Relaxed structures from a DFT study of the reaction CO2* → CO* + O* on Ir(111) precovered with 5.8 CO per nm²

They can include metastable forms and reference structures, such as a clean host or a free molecule. Learned potentials proposed many of the starting structures, and made any amorphous part.

A slab (C6Ir96O6), relaxed in rev-vdW-DF2 with the first 64 atoms held:
108
Lattice="10.9144 0 0 -5.4572 9.4522 0 0 0 27.5" pbc="T T F"
Ir 1.364 0.788 6
Ir 4.093 0.788 6
Ir 6.822 0.788 6
Ir 9.55 0.788 6
Ir 0 3.151 6
Ir 2.729 3.151 6
Ir 5.457 3.151 6
Ir 8.186 3.151 6
Ir -1.364 5.514 6
Ir 1.364 5.514 6
Ir 4.093 5.514 6
Ir 6.822 5.514 6
Ir -2.729 7.877 6
Ir 0 7.877 6
Ir 2.729 7.877 6
Ir 5.457 7.877 6
Ir 0 0 8.228
Ir 2.729 0 8.228
Ir 5.457 0 8.228
Ir 8.186 0 8.228
Ir -1.364 2.363 8.228
Ir 1.364 2.363 8.228
Ir 4.093 2.363 8.228
Ir 6.822 2.363 8.228
Ir -2.729 4.726 8.228
Ir 0 4.726 8.228
Ir 2.729 4.726 8.228
Ir 5.457 4.726 8.228
Ir -4.093 7.089 8.228
Ir -1.364 7.089 8.228
Ir 1.364 7.089 8.228
Ir 4.093 7.089 8.228
Ir 0 1.575 10.456
Ir 2.729 1.575 10.456
Ir 5.457 1.575 10.456
Ir 8.186 1.575 10.456
Ir -1.364 3.938 10.456
Ir 1.364 3.938 10.456
Ir 4.093 3.938 10.456
Ir 6.822 3.938 10.456
Ir -2.729 6.301 10.456
Ir 0 6.301 10.456
Ir 2.729 6.301 10.456
Ir 5.457 6.301 10.456
Ir -4.093 8.665 10.456
Ir -1.364 8.665 10.456
Ir 1.364 8.665 10.456
Ir 4.093 8.665 10.456
Ir 1.364 0.788 12.684
Ir 4.093 0.788 12.684
Ir 6.822 0.788 12.684
Ir 9.55 0.788 12.684
Ir 0 3.151 12.684
Ir 2.729 3.151 12.684
Ir 5.457 3.151 12.684
Ir 8.186 3.151 12.684
Ir -1.364 5.514 12.684
Ir 1.364 5.514 12.684
Ir 4.093 5.514 12.684
Ir 6.822 5.514 12.684
Ir -2.729 7.877 12.684
Ir 0 7.877 12.684
Ir 2.729 7.877 12.684
Ir 5.457 7.877 12.684
Ir 2.723 -0.001 14.903
Ir 5.458 0.007 14.898
Ir -1.352 2.348 14.898
Ir 6.812 2.347 14.905
Ir 1.366 2.35 14.905
Ir 4.101 2.364 14.924
Ir 0.01 4.733 14.896
Ir 2.737 4.718 14.897
Ir 5.445 4.718 14.902
Ir 8.183 4.722 14.892
Ir -4.094 7.105 14.901
Ir -1.351 7.089 14.897
Ir 1.361 7.082 14.897
Ir 4.104 7.1 14.898
Ir 2.744 9.449 14.896
Ir -5.453 9.451 14.966
Ir -1.38 3.946 17.046
Ir 1.376 3.941 17.049
Ir 2.734 6.294 17.042
Ir 1.367 8.649 17.04
Ir -1.344 8.66 17.047
Ir 2.74 1.571 17.06
Ir 8.189 1.59 17.06
Ir 6.851 3.943 17.058
Ir -2.722 6.265 17.055
Ir 5.481 6.28 17.053
Ir 0.005 1.616 17.286
Ir 5.485 1.55 17.299
Ir 4.094 3.958 17.302
Ir 0.006 6.291 17.311
Ir -4.04 8.633 17.297
Ir 4.065 8.639 17.29
C 5.572 1.383 19.136
C 0.013 1.839 19.121
C 4 4.105 19.14
C -3.834 8.523 19.13
C 3.871 8.509 19.124
C 0.026 6.293 19.156
O 5.628 1.27 20.285
O 0.019 1.972 20.269
O 3.936 4.199 20.29
O 0.044 6.294 20.311
O 3.754 8.426 20.271
O -3.706 8.459 20.277
